Relaxed surfaces of RbInO2 (R-3m)

Miller indices refer to the conventional cell with roughly a = 3.4 Å, c = 19.2 Å. A slab's termination, or an adsorbate's site, needn't be the most stable one. Unless it was free, the lattice is the bulk crystal's, which may come from another functional.

A (10-14) slab (6 In, 12 O and 6 Rb atoms), relaxed in r2SCAN:
24
Lattice="3.3455 0 0 0 7.4746 0 0 0 28.7974" pbc="T T F"
Rb 1.673 2.882 7.761
O 0 5.309 7.99
O 0 0.65 8.42
In 1.673 6.633 8.363
O 1.673 6.766 10.511
Rb 0 4.393 10.629
In 0 0.768 10.686
O 1.673 2.196 10.887
O 0 0.805 12.91
In 1.673 2.246 13.16
Rb 1.673 5.97 13.151
O 0 3.695 13.402
O 1.673 2.282 15.396
Rb 0 0.007 15.646
In 0 3.731 15.638
O 1.673 5.172 15.888
O 0 3.781 17.91
In 1.673 5.209 18.112
Rb 1.673 1.585 18.168
O 0 6.685 18.286
O 1.673 5.327 20.378
In 0 6.819 20.435
O 1.673 0.668 20.807
Rb 0 3.095 21.036

A (10-11) slab (10 In, 20 O and 10 Rb atoms), relaxed in r2SCAN:
40
Lattice="6.6841 0 0 1.6744 6.478 0 0 0 30.2241" pbc="T T F"
Rb 2.807 6.183 6.986
O 2.807 0.964 8.534
O 3.648 4.277 8.547
In 4.108 2.394 9.479
In 5.017 5.613 9.549
O 4.992 0.45 10.174
O 5.801 3.669 10.201
Rb 0.808 1.533 10.507
Rb 1.649 4.743 10.529
O 3.357 2.58 11.488
O 4.205 5.83 11.516
In 4.187 0.651 12.29
In 5.017 3.879 12.292
O 5.802 1.954 13.024
O 6.64 5.195 13.022
Rb 1.653 3.026 13.626
Rb 2.491 6.269 13.628
O 3.39 0.853 14.341
O 4.224 4.089 14.338
In 5.017 2.159 15.112
In 5.854 5.398 15.112
O 5.809 0.229 15.886
O 6.643 3.464 15.883
Rb 1.696 1.291 16.598
Rb 2.532 4.527 16.596
O 4.231 2.363 17.201
O 5.068 5.6 17.202
In 5.016 0.438 17.932
In 5.846 3.666 17.935
O 6.676 1.737 18.736
O 7.502 4.966 18.708
Rb 2.541 2.785 19.717
Rb 3.375 6.052 19.695
O 4.232 0.648 20.023
O 5.041 3.867 20.05
In 5.925 1.924 20.745
In 6.691 5.183 20.675
O 6.385 0.04 21.678
O 7.226 3.354 21.69
Rb 2.217 4.613 23.238

A (10-17) slab (14 In, 28 O and 14 Rb atoms), relaxed in r2SCAN:
56
Lattice="6.6909 0 0 -1.6727 9.3085 0 0 0 29.8417" pbc="T T F"
Rb 5.02 8.663 7.677
O -0.026 7.028 8.847
O 3.372 7.03 8.847
O 0.014 4.234 9.169
O 3.331 4.241 9.181
In 5.019 5.582 9.221
In 1.672 5.666 9.155
Rb 1.698 1.995 9.672
Rb 4.99 1.977 9.69
O 5.018 9.281 10.679
O 1.673 9.291 10.771
In 0.008 7.845 10.938
In 3.338 7.842 10.939
O 1.672 6.373 11.191
O 5.019 6.366 11.219
Rb 0.009 4.141 11.967
Rb 3.337 4.144 11.979
O 1.669 2.076 12.743
O 5.023 2.079 12.738
In 0 0.626 12.889
In 3.345 0.625 12.898
O -0.013 8.475 13.059
O 3.358 8.475 13.061
Rb 1.671 6.317 13.941
Rb 5.02 6.311 13.949
O 0.002 4.17 14.794
O 3.344 4.168 14.797
In 1.669 2.709 14.923
In 5.022 2.711 14.919
O -0.002 1.251 15.048
O 3.347 1.252 15.045
Rb -0.002 8.418 15.893
Rb 3.348 8.412 15.9
O 1.66 6.254 16.78
O 5.031 6.254 16.783
In 3.345 4.796 16.943
In 0 4.795 16.953
O 1.668 3.341 17.104
O 5.022 3.344 17.099
Rb -0.009 1.28 17.875
Rb 3.354 1.276 17.863
O -0.001 8.363 18.623
O 3.346 8.355 18.651
In 1.68 6.887 18.903
In 5.01 6.884 18.904
O 3.345 5.438 19.07
O 0 5.448 19.163
Rb 1.701 3.444 20.151
Rb 4.993 3.425 20.17
In -0.001 9.147 20.62
O -0.014 1.187 20.673
O 3.36 1.179 20.661
In 3.346 9.063 20.686
O 1.646 7.699 20.995
O 5.044 7.701 20.994
Rb -0.001 6.066 22.165

A (0001) slab (4 In, 8 O and 4 Rb atoms), relaxed in r2SCAN:
16
Lattice="3.3455 0 0 0 5.7945 0 0 0 28.6979" pbc="T T F"
Rb 0 0.061 8.252
O 1.673 4.857 10.01
O 0 1.909 10.063
In 0 3.842 11.102
In 1.673 0.988 11.192
O 1.673 2.92 12.267
O 0 5.777 12.271
Rb 1.673 4.822 14.335
Rb 0 1.938 14.363
O 1.673 0.983 16.427
O 0 3.841 16.431
In 0 5.773 17.506
In 1.673 2.919 17.596
O 1.673 4.851 18.635
O 0 1.903 18.688
Rb 1.673 0.904 20.446
